Relaxed structures from a DFT study of SiH3 adsorbed on Co(0001)

They can include metastable forms and reference structures, such as a clean host or a free molecule. Learned potentials proposed many of the starting structures, and made any amorphous part.

A slab (Co64H3Si, net moment 102.6 μB), relaxed in rev-vdW-DF2 with the first 32 atoms held:
68
Lattice="9.913 0 0 -4.9565 8.5849 0 0 0 22.5" pbc="T T F"
Co 0 1.431 6
Co 2.478 1.431 6
Co 4.957 1.431 6
Co 7.435 1.431 6
Co -1.239 3.577 6
Co 1.239 3.577 6
Co 3.717 3.577 6
Co 6.196 3.577 6
Co -2.478 5.723 6
Co 0 5.723 6
Co 2.478 5.723 6
Co 4.957 5.723 6
Co -3.717 7.87 6
Co -1.239 7.87 6
Co 1.239 7.87 6
Co 3.717 7.87 6
Co 1.239 0.715 8.001
Co 3.717 0.715 8.001
Co 6.196 0.715 8.001
Co 8.674 0.715 8.001
Co 0 2.862 8.001
Co 2.478 2.862 8.001
Co 4.957 2.862 8.001
Co 7.435 2.862 8.001
Co -1.239 5.008 8.001
Co 1.239 5.008 8.001
Co 3.717 5.008 8.001
Co 6.196 5.008 8.001
Co -2.478 7.154 8.001
Co 0 7.154 8.001
Co 2.478 7.154 8.001
Co 4.957 7.154 8.001
Co 0.011 1.423 10.02
Co 2.479 1.433 10.041
Co 4.961 1.428 10.037
Co 7.443 1.431 10.035
Co -1.237 3.584 10.021
Co 3.717 3.572 10.033
Co 6.198 3.574 10.039
Co -2.471 5.723 10.045
Co 0.007 5.714 10.043
Co 2.479 5.716 10.034
Co 4.963 5.722 10.037
Co -3.711 7.869 10.043
Co -1.233 7.868 10.042
Co 1.244 7.866 10.038
Co 3.719 7.865 10.038
Co 1.247 3.577 10.058
Co 1.233 0.713 11.982
Co 3.731 0.702 11.978
Co 6.206 0.718 11.972
Co 8.68 0.716 11.976
Co -0.061 2.823 11.978
Co 2.549 2.826 12.044
Co 4.978 2.86 11.977
Co 7.44 2.861 11.976
Co -1.243 5 11.982
Co 3.745 5.02 11.962
Co 6.205 5.007 11.98
Co 1.247 5.086 12.049
Co -2.473 7.155 11.983
Co -0.004 7.168 11.978
Co 2.491 7.169 11.977
Co 4.962 7.159 11.978
H 2.811 2.878 13.607
H 1.431 5.288 13.608
Si 1.186 3.544 13.68
H 1.065 3.474 15.165

A slab (Co64H3Si, net moment 102.8 μB), relaxed in rev-vdW-DF2 with the first 32 atoms held:
68
Lattice="9.913 0 0 -4.9565 8.5849 0 0 0 22.5" pbc="T T F"
Co 0 1.431 6
Co 2.478 1.431 6
Co 4.957 1.431 6
Co 7.435 1.431 6
Co -1.239 3.577 6
Co 1.239 3.577 6
Co 3.717 3.577 6
Co 6.196 3.577 6
Co -2.478 5.723 6
Co 0 5.723 6
Co 2.478 5.723 6
Co 4.957 5.723 6
Co -3.717 7.87 6
Co -1.239 7.87 6
Co 1.239 7.87 6
Co 3.717 7.87 6
Co 1.239 0.715 8.001
Co 3.717 0.715 8.001
Co 6.196 0.715 8.001
Co 8.674 0.715 8.001
Co 0 2.862 8.001
Co 2.478 2.862 8.001
Co 4.957 2.862 8.001
Co 7.435 2.862 8.001
Co -1.239 5.008 8.001
Co 1.239 5.008 8.001
Co 3.717 5.008 8.001
Co 6.196 5.008 8.001
Co -2.478 7.154 8.001
Co 0 7.154 8.001
Co 2.478 7.154 8.001
Co 4.957 7.154 8.001
Co 0.002 1.429 10.039
Co 2.483 1.427 10.037
Co 4.963 1.431 10.039
Co 7.44 1.418 10.009
Co -1.235 3.584 10.045
Co 1.246 3.572 10.037
Co 3.722 3.572 10.038
Co 6.203 3.584 10.045
Co 0.002 5.718 10.032
Co 2.483 5.721 10.038
Co 4.965 5.719 10.034
Co -3.713 7.866 10.039
Co -1.234 7.866 10.038
Co 1.241 7.865 10.04
Co 3.724 7.865 10.041
Co -2.473 5.709 10.056
Co 1.241 0.721 11.976
Co 3.723 0.72 11.975
Co 6.2 0.717 11.974
Co 8.675 0.715 11.976
Co 0.005 2.85 11.987
Co 4.958 2.85 11.99
Co 7.438 2.802 11.971
Co 2.482 2.857 11.977
Co -1.178 5.04 12.046
Co 1.259 5.001 11.974
Co 3.703 5.002 11.974
Co 6.141 5.037 12.044
Co -2.476 7.18 11.971
Co 0.012 7.166 11.977
Co 2.481 7.155 11.979
Co 4.95 7.167 11.979
H -1.115 5.289 13.623
H 6.086 5.284 13.624
Si 7.44 4.207 13.702
H 7.441 4.051 15.186
